Relaxed surfaces of ZnCa2N2 (I4/mmm)

Miller indices refer to the conventional cell with roughly a = 3.5 Å, c = 12.6 Å. A slab's termination, or an adsorbate's site, needn't be the most stable one. Unless it was free, the lattice is the bulk crystal's, which may come from another functional.

A (110) slab (12 Ca, 12 N and 6 Zn atoms), relaxed in r2SCAN:
30
Lattice="5.0507 0 0 -2.5253 6.2521 0 0 0 27.6467" pbc="T T F"
Zn 0 0 7.444
N 0 1.821 7.564
Ca 2.525 2.099 7.558
Ca 0 4.154 7.558
N 2.525 4.431 7.564
Zn 2.525 0 10.016
N 2.525 1.825 10.023
Ca 0 2.019 10.043
Ca 2.525 4.233 10.043
N 0 4.427 10.023
Zn 0 0 12.572
N 0 1.819 12.567
Ca 2.525 2.041 12.556
Ca 0 4.211 12.556
N 2.525 4.433 12.567
Zn 2.525 0 15.075
N 2.525 1.819 15.08
Ca 0 2.041 15.091
Ca 2.525 4.211 15.091
N 0 4.433 15.08
Zn 0 0 17.631
N 0 1.825 17.623
Ca 2.525 2.019 17.604
Ca 0 4.233 17.604
N 2.525 4.427 17.623
N 2.525 1.821 20.083
Ca 0 2.099 20.089
Ca 2.525 4.154 20.089
N 0 4.431 20.083
Zn 2.525 0 20.203
